Relaxed structures from a DFT study of the reaction O-SiH(NMe2)2* + H2O + H2O → O-SiH(NMe2)(OH)* + HNMe2 + H2O (co-reactant's ligand exchange; following O-H* + SiH(NMe2)3 → O-SiH(NMe2)2* + HNMe2; the grafted Si is bonded to one O of the surface) on α-cristobalite SiO2(101) with 4.9 single silanols per nm²

They can include metastable forms and reference structures, such as a clean host or a free molecule. Learned potentials proposed many of the starting structures, and made any amorphous part.

A slab (C4H32N2O66Si33), relaxed in r2SCAN+rVV10 with the first 40 atoms held:
137
Lattice="12.8567 0 0 -2.0524 12.6918 0 0 0 27.5" pbc="T T F"
H 7.08 2.814 6
H 3.353 5.987 6
H -0.375 9.16 6
H 8.755 12.333 6
H 1.73 0.184 6.474
H 10.859 3.357 6.474
H 7.132 6.53 6.474
H 3.405 9.703 6.474
O 5.86 1.102 7.332
O 2.133 4.275 7.332
O 11.262 7.448 7.332
O 7.535 10.621 7.332
Si 6.589 2.542 7.355
Si 2.862 5.715 7.355
Si -0.866 8.888 7.355
Si 8.264 12.061 7.355
Si 2.254 0.295 7.843
O 9.267 0.518 7.773
Si 11.383 3.467 7.843
O 5.539 3.691 7.773
Si 7.656 6.64 7.843
O 1.812 6.864 7.773
Si 3.929 9.813 7.843
O 10.941 10.037 7.773
O 0 2.816 7.898
O 9.129 5.989 7.898
O 5.402 9.162 7.898
O 1.675 12.335 7.898
Si 5.232 0.017 8.345
O 2.383 1.84 8.29
Si 1.505 3.19 8.345
O 11.512 5.013 8.29
Si 10.634 6.363 8.345
O 7.785 8.186 8.29
Si 6.907 9.536 8.345
O 4.058 11.358 8.29
O 7.806 2.577 8.414
O 4.078 5.75 8.414
O 0.351 8.923 8.414
O 9.481 12.096 8.414
Si 9.105 1.724 8.849
O 10.412 2.672 8.865
Si 5.371 4.888 8.851
O 6.678 5.84 8.866
Si 1.654 8.072 8.854
O 2.958 9.022 8.861
Si 10.776 11.235 8.851
O -0.777 12.192 8.866
O 5.29 0.661 9.819
O 1.514 3.809 9.838
O 10.691 6.98 9.834
O 6.933 10.156 9.833
O 5.111 4.293 10.33
O 10.552 10.639 10.335
O 8.913 1.183 10.36
O 1.483 7.556 10.376
Si 4.608 0.375 11.245
O 9.181 5.323 11.196
O 1.769 11.656 11.174
O 0.096 2.175 11.333
Si 0.891 3.587 11.305
Si 10.001 6.715 11.266
O 5.537 8.49 11.313
Si 6.31 9.912 11.298
O 3.578 1.575 11.572
O 9.005 7.942 11.587
O 5.303 11.133 11.626
O -0.101 4.808 11.658
Si 5.646 4.46 11.848
Si 9.394 1.409 11.885
Si 1.97 7.776 11.907
Si 11.07 10.824 11.857
O 7.121 3.827 11.962
O -0.303 10.224 12.024
O 10.85 0.754 12.126
O 5.765 6.02 12.239
O 3.423 7.126 12.152
O -1.681 12.396 12.223
O 9.51 2.958 12.322
Si 8.616 4.317 12.344
O 5.759 0.371 12.384
Si 12.404 1.076 12.387
O 2.073 3.586 12.41
O 11.136 6.688 12.427
Si 4.986 7.423 12.41
O 2.078 9.325 12.36
O 7.49 9.943 12.401
Si 1.207 10.693 12.362
Si 3.366 2.67 12.745
O 8.349 0.624 12.845
O 4.649 3.653 12.846
Si -0.33 5.955 12.777
O 0.901 6.996 12.84
Si 8.785 9.04 12.758
O 10.063 10.034 12.848
Si 5.066 12.262 12.753
O 1.284 11.533 13.741
O 8.675 5.096 13.752
O 12.546 1.621 13.921
O 5.19 8.006 13.91
H 3.162 0.915 14.087
O 3.041 1.879 14.133
H 8.661 7.333 14.192
H 6.098 8.155 14.205
O 8.453 8.279 14.155
O 4.912 11.556 14.186
H 0.586 1.741 14.259
O -0.471 5.293 14.267
H 5.869 1.533 14.524
H 9.191 4.676 14.514
H 1.983 11.401 14.473
H 9.376 0.927 14.847
H 0.327 5.318 14.8
H 10.892 1.197 14.937
H 3.455 9.296 15.065
H 10.996 4.314 15.2
H 7.086 2.553 15.303
O 10.055 1.319 15.41
C 6.277 1.835 15.488
H 10.095 3.082 15.537
O 10.141 4.062 15.583
H 1.765 9.387 15.588
C 2.786 9.702 15.825
N 2.861 11.174 15.84
Si 4.516 11.772 15.752
H 5.481 2.361 16.031
N 6.768 0.689 16.236
H 5.382 10.927 16.601
H 0.963 11.452 16.693
H 3.062 9.274 16.797
H 4.12 0.134 16.875
C 2.001 11.738 16.885
H 8.14 1.771 17.404
C 7.325 1.05 17.529
H 2.272 11.379 17.886
H 7.728 0.17 18.031
H 6.564 1.501 18.18

A slab (C4H32N2O66Si33), relaxed in r2SCAN+rVV10 with the first 40 atoms held:
137
Lattice="12.8567 0 0 -2.0524 12.6918 0 0 0 27.5" pbc="T T F"
H 7.08 2.814 6
H 3.353 5.987 6
H -0.375 9.16 6
H 8.755 12.333 6
H 1.73 0.184 6.474
H 10.859 3.357 6.474
H 7.132 6.53 6.474
H 3.405 9.703 6.474
O 5.86 1.102 7.332
O 2.133 4.275 7.332
O 11.262 7.448 7.332
O 7.535 10.621 7.332
Si 6.589 2.542 7.355
Si 2.862 5.715 7.355
Si -0.866 8.888 7.355
Si 8.264 12.061 7.355
Si 2.254 0.295 7.843
O 9.267 0.518 7.773
Si 11.383 3.467 7.843
O 5.539 3.691 7.773
Si 7.656 6.64 7.843
O 1.812 6.864 7.773
Si 3.929 9.813 7.843
O 10.941 10.037 7.773
O 0 2.816 7.898
O 9.129 5.989 7.898
O 5.402 9.162 7.898
O 1.675 12.335 7.898
Si 5.232 0.017 8.345
O 2.383 1.84 8.29
Si 1.505 3.19 8.345
O 11.512 5.013 8.29
Si 10.634 6.363 8.345
O 7.785 8.186 8.29
Si 6.907 9.536 8.345
O 4.058 11.358 8.29
O 7.806 2.577 8.414
O 4.078 5.75 8.414
O 0.351 8.923 8.414
O 9.481 12.096 8.414
Si 5.372 4.891 8.85
Si 1.652 8.067 8.848
Si 9.106 1.725 8.85
O 10.413 2.671 8.864
O 6.68 5.841 8.865
O 2.953 9.024 8.862
Si 10.778 11.235 8.852
O -0.776 12.192 8.866
O 5.275 0.655 9.823
O 1.505 3.805 9.84
O 10.712 6.984 9.828
O 6.917 10.158 9.837
O 5.119 4.309 10.334
O 1.472 7.494 10.343
O 10.568 10.647 10.343
O 8.914 1.195 10.366
O 9.234 5.293 11.178
O 1.761 11.665 11.209
Si 4.608 0.383 11.259
Si 0.901 3.587 11.318
Si 10.036 6.699 11.26
O 5.528 8.472 11.298
Si 6.301 9.892 11.304
O 0.137 2.153 11.358
O 3.586 1.578 11.61
O 9.004 7.908 11.555
O -0.111 4.783 11.685
O 5.293 11.099 11.681
Si 5.669 4.476 11.846
Si 9.406 1.395 11.893
O 7.145 3.834 11.939
Si 1.972 7.696 11.869
Si 11.074 10.814 11.871
O 10.863 0.738 12.109
O 3.43 7.046 12.088
O -0.297 10.216 12.053
O 2.114 9.265 12.249
Si 8.64 4.306 12.322
O 5.804 6.03 12.259
Si 1.239 10.614 12.329
O -1.683 12.376 12.273
O 5.767 0.375 12.388
Si 12.411 1.068 12.402
O 9.52 2.941 12.36
O 2.1 3.6 12.403
O 11.151 6.691 12.427
Si 4.97 7.409 12.397
O 7.488 9.894 12.405
Si 8.794 8.993 12.735
O 8.367 0.597 12.84
Si 3.39 2.701 12.764
O 4.684 3.668 12.845
Si -0.328 5.924 12.83
O 0.904 6.969 12.822
O 10.061 10.001 12.837
Si 5.065 12.265 12.773
O 8.667 5.123 13.721
O 1.402 11.32 13.797
O 12.501 1.624 13.936
O 5.097 8.029 13.89
H 8.608 7.232 14.074
O 8.512 8.197 14.126
H 3.286 1.021 14.226
O 3.077 1.961 14.181
H 5.969 8.31 14.192
O 4.837 11.642 14.24
H 0.503 1.91 14.268
O -0.38 5.317 14.312
H 2.204 11.088 14.277
H 9.213 4.795 14.477
H 6.644 1.524 14.745
H 11.68 4.909 14.697
H 8.008 11.727 14.739
H 10.99 1.472 15.078
H 8.711 10.248 15.393
H 9.522 1.186 15.64
O 10.287 4.293 15.61
C 8.074 11.1 15.633
O 10.327 1.739 15.735
H 10.268 3.287 15.693
C 6.933 1.643 15.788
Si 5.373 11.587 15.783
H 7.479 2.589 15.872
N 6.753 10.633 16.031
N 7.781 0.537 16.233
H 6.018 1.732 16.39
H 8.568 11.679 16.426
H 10.299 4.654 16.5
H 7.309 8.662 16.492
H 4.276 10.979 16.575
C 6.789 9.509 16.95
H 5.777 9.195 17.206
C 8.144 0.694 17.644
H 8.696 1.626 17.79
H 7.316 9.761 17.882
H 6.735 12.563 17.959
H 7.26 0.716 18.295

A slab (C4H32N2O66Si33), relaxed in r2SCAN+rVV10 with the first 40 atoms held:
137
Lattice="12.8567 0 0 -2.0524 12.6918 0 0 0 27.5" pbc="T T F"
H 7.08 2.814 6
H 3.353 5.987 6
H -0.375 9.16 6
H 8.755 12.333 6
H 1.73 0.184 6.474
H 10.859 3.357 6.474
H 7.132 6.53 6.474
H 3.405 9.703 6.474
O 5.86 1.102 7.332
O 2.133 4.275 7.332
O 11.262 7.448 7.332
O 7.535 10.621 7.332
Si 6.589 2.542 7.355
Si 2.862 5.715 7.355
Si -0.866 8.888 7.355
Si 8.264 12.061 7.355
Si 2.254 0.294 7.843
O 9.266 0.518 7.774
Si 11.383 3.467 7.843
O 5.539 3.691 7.774
Si 7.656 6.64 7.843
O 1.812 6.864 7.774
Si 3.929 9.813 7.843
O 10.942 10.037 7.774
O 0 2.816 7.898
O 9.129 5.989 7.898
O 5.402 9.162 7.898
O 1.675 12.335 7.898
Si 5.232 0.017 8.345
O 2.383 1.84 8.29
Si 1.505 3.19 8.345
O 11.512 5.013 8.29
Si 10.634 6.363 8.345
O 7.785 8.186 8.29
Si 6.907 9.536 8.345
O 4.058 11.358 8.29
O 7.806 2.577 8.414
O 4.078 5.75 8.414
O 0.351 8.923 8.414
O 9.48 12.096 8.414
Si 9.105 1.724 8.848
O 10.412 2.671 8.866
Si 5.371 4.889 8.851
O 6.679 5.84 8.867
Si 1.653 8.07 8.858
O 2.957 9.021 8.86
Si 10.776 11.235 8.85
O -0.777 12.191 8.866
O 5.298 0.659 9.819
O 1.507 3.815 9.835
O 10.694 6.984 9.831
O 6.935 10.154 9.834
O 5.115 4.293 10.331
O 10.546 10.642 10.334
O 8.907 1.185 10.361
O 1.482 7.551 10.377
Si 4.62 0.365 11.246
O 9.202 5.318 11.196
O 1.792 11.641 11.171
O 0.109 2.17 11.33
Si 0.895 3.592 11.31
Si 10.024 6.714 11.269
O 5.543 8.48 11.312
Si 6.316 9.902 11.3
O 3.587 1.559 11.575
O 9.008 7.93 11.589
O 5.312 11.122 11.636
O -0.103 4.796 11.685
Si 5.648 4.457 11.849
Si 9.401 1.397 11.882
Si 1.958 7.754 11.916
Si 11.077 10.822 11.852
O 7.131 3.831 11.959
O -0.296 10.222 12.003
O 10.858 0.743 12.112
O 3.422 7.114 12.143
O 5.768 6.014 12.248
O -1.675 12.391 12.228
O 9.516 2.945 12.334
Si 8.629 4.307 12.327
O 5.774 0.366 12.385
Si 12.412 1.073 12.376
O 2.09 3.574 12.397
O 11.149 6.694 12.427
Si 4.98 7.417 12.408
O 2.08 9.308 12.363
O 7.498 9.933 12.401
Si 1.215 10.677 12.352
Si 3.375 2.66 12.745
O 4.666 3.636 12.845
Si -0.33 5.932 12.832
O 0.895 6.984 12.847
Si 8.797 9.034 12.753
O 10.073 10.029 12.845
Si 5.075 12.252 12.759
O 8.364 0.611 12.854
O 8.69 5.082 13.749
O 1.28 11.522 13.731
O 12.523 1.62 13.913
O 5.187 8.008 13.906
H 3.15 0.901 14.074
O 3.061 1.867 14.134
H 0.543 1.845 14.248
H 8.68 7.329 14.177
H 6.096 8.165 14.193
O 8.474 8.274 14.156
O 4.918 11.553 14.195
O -0.402 5.318 14.315
H 5.865 1.513 14.532
H 9.222 4.675 14.471
H 1.974 11.383 14.461
H 11.718 4.761 14.616
H 9.41 0.942 14.817
H 10.939 1.184 14.9
H 3.45 9.271 15.041
H 7.055 2.54 15.341
O 10.101 1.326 15.373
C 6.249 1.812 15.506
H 10.186 2.957 15.476
O 10.312 3.947 15.51
H 1.758 9.355 15.554
C 2.776 9.667 15.802
N 2.854 11.139 15.84
Si 4.5 11.746 15.757
H 5.437 2.326 16.034
N 6.738 0.665 16.254
H 10.317 4.191 16.439
H 5.374 10.91 16.609
H 0.946 11.413 16.669
H 3.044 9.225 16.77
H 4.103 0.09 16.882
C 1.982 11.693 16.878
H 8.068 1.745 17.468
C 7.254 1.017 17.563
H 2.238 11.321 17.879
H 7.652 0.136 18.068
H 6.476 1.459 18.2

A slab (C4H28N2O64Si33), relaxed in r2SCAN+rVV10 with the first 40 atoms held:
131
Lattice="12.8567 0 0 -2.0524 12.6918 0 0 0 27.5" pbc="T T F"
H 7.08 2.814 6
H 3.353 5.987 6
H -0.375 9.16 6
H 8.755 12.333 6
H 1.73 0.184 6.474
H 10.859 3.357 6.474
H 7.132 6.53 6.474
H 3.405 9.703 6.474
O 5.86 1.102 7.332
O 2.133 4.275 7.332
O 11.262 7.448 7.332
O 7.535 10.621 7.332
Si 6.589 2.542 7.355
Si 2.862 5.715 7.355
Si -0.866 8.888 7.355
Si 8.264 12.061 7.355
Si 2.254 0.294 7.843
O 9.266 0.518 7.774
Si 11.383 3.467 7.843
O 5.539 3.691 7.774
Si 7.656 6.64 7.843
O 1.812 6.864 7.774
Si 3.929 9.813 7.843
O 10.942 10.037 7.774
O 0 2.816 7.898
O 9.129 5.989 7.898
O 5.402 9.162 7.898
O 1.675 12.335 7.898
Si 5.232 0.017 8.345
O 2.383 1.84 8.29
Si 1.505 3.19 8.345
O 11.512 5.013 8.29
Si 10.634 6.363 8.345
O 7.785 8.186 8.29
Si 6.907 9.536 8.345
O 4.058 11.358 8.29
O 7.806 2.577 8.414
O 4.078 5.75 8.414
O 0.351 8.923 8.414
O 9.48 12.096 8.414
Si 5.371 4.888 8.849
Si 10.777 11.239 8.847
Si 9.105 1.721 8.851
O 10.408 2.676 8.864
O 6.679 5.841 8.867
Si 1.654 8.069 8.86
O 2.958 9.021 8.861
O -0.775 12.19 8.865
O 5.296 0.649 9.825
O 1.514 3.836 9.823
O 10.663 6.978 9.837
O 6.935 10.151 9.838
O 5.122 4.282 10.325
O 10.542 10.663 10.336
O 8.919 1.157 10.352
O 1.492 7.553 10.384
O 1.793 11.639 11.192
Si 4.619 0.365 11.255
O 0.086 2.178 11.265
Si 0.877 3.591 11.282
O 9.183 5.344 11.277
Si 10.015 6.733 11.29
O 5.529 8.46 11.282
Si 6.287 9.89 11.288
O 3.584 1.563 11.569
O -0.123 4.802 11.65
O 9.01 7.958 11.627
O 5.272 11.096 11.628
Si 5.649 4.438 11.844
Si 11.09 10.874 11.843
Si 9.41 1.354 11.882
Si 1.964 7.755 11.926
O 7.127 3.808 11.973
O -0.305 10.224 11.991
O 10.877 0.725 12.102
O 5.783 5.999 12.235
O 3.427 7.115 12.167
O -1.64 12.435 12.224
O 9.523 2.913 12.296
O 5.76 0.36 12.406
Si 12.419 1.11 12.372
O 2.068 3.578 12.375
Si 8.633 4.256 12.351
O 11.163 6.729 12.425
Si 4.994 7.401 12.395
O 2.066 9.309 12.375
O 7.45 9.895 12.417
Si 1.201 10.679 12.367
Si 3.354 2.668 12.731
O 8.36 0.567 12.824
O 4.643 3.646 12.837
Si -0.328 5.93 12.801
Si 8.81 9.097 12.754
O 10.069 10.101 12.842
Si 5.062 12.236 12.76
O 0.901 6.972 12.853
O 1.203 11.515 13.749
O -0.281 1.738 13.861
O 8.773 4.85 13.858
O 5.25 7.982 13.888
H 8.479 5.753 14.016
H 3.098 0.919 14.06
O 3.016 1.885 14.119
H 0.619 1.904 14.171
H 6.153 8.176 14.163
O 8.553 8.378 14.205
O 4.916 11.544 14.199
O -0.433 5.28 14.278
H 11.816 4.545 14.395
H 1.895 11.526 14.491
H 9.284 8.378 14.827
H 3.429 9.462 14.874
Si 4.16 10.651 15.331
H 5.781 0.854 15.373
N 2.854 11.693 15.863
C 5.202 0.402 16.177
H 6.517 11.885 16.21
H 4.274 0.967 16.28
N 5.34 10.165 16.449
H 1.767 10.055 16.615
H 7.417 10.431 16.653
H 4.441 8.301 16.771
C 6.481 10.98 16.817
C 1.984 11.093 16.877
H 1.037 11.636 16.922
H 6.191 8.326 17.014
H 5.766 0.497 17.115
C 5.266 8.902 17.154
H 2.441 11.113 17.875
H 6.447 11.272 17.875
H 5.123 9.043 18.233

A slab (C4H28N2O64Si33), relaxed in r2SCAN+rVV10 with the first 40 atoms held:
131
Lattice="12.8567 0 0 -2.0524 12.6918 0 0 0 27.5" pbc="T T F"
H 7.08 2.814 6
H 3.353 5.987 6
H -0.375 9.16 6
H 8.755 12.333 6
H 1.73 0.184 6.474
H 10.859 3.357 6.474
H 7.132 6.53 6.474
H 3.405 9.703 6.474
O 5.86 1.102 7.332
O 2.133 4.275 7.332
O 11.262 7.448 7.332
O 7.535 10.621 7.332
Si 6.589 2.542 7.355
Si 2.862 5.715 7.355
Si -0.866 8.888 7.355
Si 8.264 12.061 7.355
Si 2.254 0.294 7.843
O 9.266 0.518 7.774
Si 11.383 3.467 7.843
O 5.539 3.691 7.774
Si 7.656 6.64 7.843
O 1.812 6.864 7.774
Si 3.929 9.813 7.843
O 10.942 10.037 7.774
O 0 2.816 7.898
O 9.129 5.989 7.898
O 5.402 9.162 7.898
O 1.675 12.335 7.898
Si 5.232 0.017 8.345
O 2.383 1.84 8.29
Si 1.505 3.19 8.345
O 11.512 5.013 8.29
Si 10.634 6.363 8.345
O 7.785 8.186 8.29
Si 6.907 9.536 8.345
O 4.058 11.358 8.29
O 7.806 2.577 8.414
O 4.078 5.75 8.414
O 0.351 8.923 8.414
O 9.48 12.096 8.414
Si 5.371 4.888 8.85
Si 9.106 1.722 8.85
O 10.408 2.677 8.864
O 6.679 5.839 8.868
Si 1.653 8.069 8.859
O 2.957 9.02 8.861
Si 10.776 11.238 8.852
O -0.774 12.189 8.865
O 5.294 0.657 9.819
O 1.533 3.83 9.824
O 10.669 6.97 9.84
O 6.916 10.16 9.834
O 5.122 4.282 10.327
O 10.54 10.677 10.347
O 8.922 1.169 10.357
O 1.482 7.544 10.379
Si 4.608 0.362 11.242
O 0.087 2.155 11.231
O 1.784 11.635 11.166
Si 0.88 3.569 11.271
O 9.18 5.349 11.281
Si 10.023 6.735 11.296
O 5.547 8.464 11.301
Si 6.292 9.902 11.297
O 3.567 1.554 11.557
O -0.124 4.778 11.63
O 9.028 7.963 11.622
O 5.262 11.094 11.655
Si 9.398 1.368 11.89
Si 5.629 4.444 11.853
Si 1.95 7.746 11.921
Si 11.07 10.867 11.866
O 7.109 3.811 12.001
O -0.314 10.239 12.005
O 10.869 0.757 12.128
O 5.755 6 12.249
O 3.419 7.123 12.162
O 9.497 2.926 12.322
Si 8.614 4.278 12.347
O -1.664 12.43 12.266
O 5.754 0.375 12.386
Si 12.419 1.12 12.368
O 2.048 3.547 12.39
O 11.171 6.711 12.43
Si 4.984 7.412 12.407
O 2.049 9.299 12.368
O 7.476 9.95 12.397
Si 1.202 10.68 12.351
Si 3.344 2.644 12.732
O 8.345 0.581 12.827
O 4.627 3.632 12.838
Si -0.328 5.895 12.792
O 0.893 6.951 12.847
Si 8.789 9.085 12.765
Si 5.046 12.246 12.766
O 10.057 10.083 12.856
O 1.287 11.522 13.729
O -0.237 1.815 13.832
O 8.724 5.031 13.794
O 5.22 8.002 13.9
H 3.152 0.882 14.067
O 3.027 1.846 14.117
H 0.671 1.83 14.164
H -0.581 4.233 14.249
O -0.456 5.187 14.241
H 6.134 8.168 14.168
O 8.446 8.358 14.183
O 4.854 11.57 14.21
H 8.812 7.475 14.31
H 1.943 11.299 14.484
H 5.947 1.479 14.587
H 8.607 4.5 14.583
H 3.452 9.128 14.948
H 1.746 9.139 15.424
C 6.14 1.708 15.635
H 6.951 2.449 15.673
C 2.749 9.468 15.709
N 2.783 10.937 15.815
Si 4.399 11.629 15.767
H 5.235 2.181 16.037
N 6.506 0.519 16.378
H 5.3 10.78 16.579
H 0.861 11.097 16.643
H 3.01 8.991 16.661
C 1.883 11.413 16.87
H 1.904 12.502 16.916
C 6.75 0.771 17.783
H 7.544 1.518 17.91
H 2.15 11.013 17.856
H 5.853 1.148 18.294
H 5.016 12.549 18.288

A slab (C2H23NO65Si33), relaxed in r2SCAN+rVV10 with the first 40 atoms held:
124
Lattice="12.8567 0 0 -2.0524 12.6918 0 0 0 27.5" pbc="T T F"
H 7.08 2.814 6
H 3.353 5.987 6
H -0.375 9.16 6
H 8.755 12.333 6
H 1.73 0.184 6.474
H 10.859 3.357 6.474
H 7.132 6.53 6.474
H 3.405 9.703 6.474
O 5.86 1.102 7.332
O 2.133 4.275 7.332
O 11.262 7.448 7.332
O 7.535 10.621 7.332
Si 6.589 2.542 7.355
Si 2.862 5.715 7.355
Si -0.866 8.888 7.355
Si 8.264 12.061 7.355
Si 2.254 0.295 7.843
O 9.267 0.518 7.773
Si 11.383 3.467 7.843
O 5.539 3.691 7.773
Si 7.656 6.64 7.843
O 1.812 6.864 7.773
Si 3.929 9.813 7.843
O 10.941 10.037 7.773
O 0 2.816 7.898
O 9.129 5.989 7.898
O 5.402 9.162 7.898
O 1.675 12.335 7.898
Si 5.232 0.017 8.345
O 2.383 1.84 8.29
Si 1.505 3.19 8.345
O 11.512 5.013 8.29
Si 10.634 6.363 8.345
O 7.785 8.186 8.29
Si 6.907 9.536 8.345
O 4.058 11.358 8.29
O 7.806 2.577 8.414
O 4.078 5.75 8.414
O 0.351 8.923 8.414
O 9.481 12.096 8.414
Si 9.11 1.723 8.844
O 10.408 2.68 8.862
Si 5.378 4.892 8.856
O 6.679 5.848 8.863
Si 1.648 8.065 8.853
O 2.954 9.016 8.866
Si 10.774 11.237 8.85
O -0.773 12.186 8.865
O 5.276 0.622 9.841
O 1.546 3.825 9.827
O 10.672 7.014 9.818
O 6.905 10.15 9.838
O 8.946 1.151 10.341
O 10.514 10.673 10.34
O 5.193 4.327 10.36
O 1.433 7.499 10.352
O 0.132 2.117 11.224
O 9.17 5.366 11.194
Si 9.988 6.761 11.249
Si 4.614 0.364 11.288
Si 0.891 3.547 11.27
O 5.471 8.534 11.345
Si 6.276 9.942 11.308
O 1.765 11.648 11.258
O 3.599 1.582 11.6
O -0.148 4.734 11.611
O 8.984 7.972 11.592
O 5.295 11.176 11.652
Si 9.438 1.406 11.861
Si 5.666 4.521 11.899
Si 1.903 7.675 11.891
Si 11.053 10.836 11.857
O -0.335 10.186 11.953
O 10.894 0.768 12.129
O 7.147 3.924 12.136
O 3.377 7.054 12.096
O 9.568 2.977 12.21
Si 8.692 4.325 12.345
O 5.759 6.085 12.3
O 2.024 9.227 12.325
O -1.656 12.391 12.274
O 5.755 0.383 12.438
Si 12.451 1.096 12.371
O 2.048 3.56 12.402
O 11.141 6.728 12.382
Si 4.904 7.45 12.41
O 7.459 9.957 12.407
Si 1.171 10.604 12.354
Si -0.398 5.863 12.746
O 8.357 0.69 12.812
Si 3.372 2.694 12.755
O 4.633 3.706 12.843
O 0.867 6.866 12.836
Si 8.762 9.072 12.763
Si 5.093 12.318 12.784
O 10.044 10.055 12.85
O -0.173 1.796 13.827
O 8.924 5.016 13.806
O 1.242 11.302 13.813
O 4.983 8.073 13.922
H 9.831 4.974 14.142
H 0.727 1.732 14.176
O 3.053 1.948 14.169
O -0.752 5.139 14.162
O 8.425 8.327 14.168
O 5.05 11.656 14.243
H 3.418 1.06 14.285
H -0.418 4.243 14.29
H 8.715 7.413 14.266
H 5.871 8.227 14.269
H 1.827 10.845 14.451
H 3.559 9.258 14.923
O 3.172 10.055 15.319
H 6.742 1.328 15.377
Si 4.249 11.268 15.599
H 5.169 1.985 15.837
C 5.932 1.247 16.104
N 3.31 12.598 16.095
H 5.279 10.787 16.545
H 3.446 0.439 16.778
H 1.821 11.431 17.015
C 2.211 12.449 17.038
H 6.331 1.517 17.091
H 2.519 12.68 18.067

A slab (C2H23NO65Si33), relaxed in r2SCAN+rVV10 with the first 40 atoms held:
124
Lattice="12.8567 0 0 -2.0524 12.6918 0 0 0 27.5" pbc="T T F"
H 7.08 2.814 6
H 3.353 5.987 6
H -0.375 9.16 6
H 8.755 12.333 6
H 1.73 0.184 6.474
H 10.859 3.357 6.474
H 7.132 6.53 6.474
H 3.405 9.703 6.474
O 5.86 1.102 7.332
O 2.133 4.275 7.332
O 11.262 7.448 7.332
O 7.535 10.621 7.332
Si 6.589 2.542 7.355
Si 2.862 5.715 7.355
Si -0.866 8.888 7.355
Si 8.264 12.061 7.355
Si 2.254 0.295 7.843
O 9.267 0.518 7.773
Si 11.383 3.467 7.843
O 5.539 3.691 7.773
Si 7.656 6.64 7.843
O 1.812 6.864 7.773
Si 3.929 9.813 7.843
O 10.941 10.037 7.773
O 0 2.816 7.898
O 9.129 5.989 7.898
O 5.402 9.162 7.898
O 1.675 12.335 7.898
Si 5.232 0.017 8.345
O 2.383 1.84 8.29
Si 1.505 3.19 8.345
O 11.512 5.013 8.29
Si 10.634 6.363 8.345
O 7.785 8.186 8.29
Si 6.907 9.536 8.345
O 4.058 11.358 8.29
O 7.806 2.577 8.414
O 4.078 5.75 8.414
O 0.351 8.923 8.414
O 9.481 12.096 8.414
Si 9.109 1.723 8.846
Si 1.643 8.063 8.849
Si 10.781 11.239 8.849
O 10.408 2.68 8.862
Si 5.377 4.892 8.858
O 6.68 5.848 8.863
O 2.954 9.012 8.867
O -0.773 12.193 8.865
O 5.28 0.635 9.837
O 1.541 3.833 9.821
O 10.665 7.018 9.818
O 6.897 10.128 9.849
O 8.953 1.151 10.346
O 1.37 7.488 10.33
O 10.583 10.669 10.348
O 5.198 4.32 10.359
O 0.121 2.13 11.22
O 9.211 5.35 11.214
O 1.83 11.614 11.242
Si 4.634 0.356 11.286
Si 0.889 3.556 11.263
Si 10.014 6.753 11.262
Si 6.301 9.921 11.335
O 5.531 8.509 11.441
O 3.588 1.541 11.624
O -0.15 4.737 11.618
O 9.001 7.954 11.633
O 5.306 11.144 11.685
Si 1.938 7.623 11.838
Si 9.444 1.389 11.869
Si 5.676 4.506 11.899
O 3.402 6.961 11.884
Si -1.734 10.861 11.862
O -0.267 10.226 12.037
O 10.903 0.752 12.139
O 7.163 3.908 12.117
O 9.573 2.956 12.239
O 5.766 6.056 12.328
O 2.092 9.176 12.269
Si 1.276 10.563 12.349
O -1.62 12.42 12.266
O 5.772 0.376 12.437
Si 12.458 1.107 12.369
O 2.057 3.564 12.382
Si 8.702 4.311 12.356
O 11.181 6.751 12.38
Si 4.863 7.4 12.43
O 7.524 9.991 12.4
Si 3.367 2.688 12.748
O 8.37 0.656 12.818
O 4.65 3.665 12.831
Si -0.369 5.873 12.752
O 0.921 6.843 12.83
Si 8.826 9.104 12.752
O 10.106 10.077 12.844
Si 5.095 12.296 12.804
O -0.17 1.796 13.831
O 8.913 5.009 13.817
O 1.435 11.241 13.825
O 4.681 7.916 13.932
H 0.74 1.771 14.159
O 2.997 1.984 14.172
H 9.821 4.995 14.153
O -0.742 5.168 14.172
O 8.564 8.429 14.22
H 3.383 1.118 14.343
H -0.373 4.294 14.34
H 8.593 7.466 14.28
H 2.229 11.007 14.317
O 4.939 11.654 14.276
H 5.286 8.502 14.429
H 7.157 9.272 15.03
H 9.265 12.034 14.987
H 9.83 1.369 15.096
O 6.281 9.568 15.335
Si 5.884 11.145 15.53
H 8.183 1.174 15.703
H 8.696 10.541 15.747
N 7.276 12.098 15.679
C 9.215 0.845 15.838
C 8.642 11.627 15.794
H 4.957 11.213 16.675
H 9.086 11.941 16.747
H 9.548 1.16 16.835
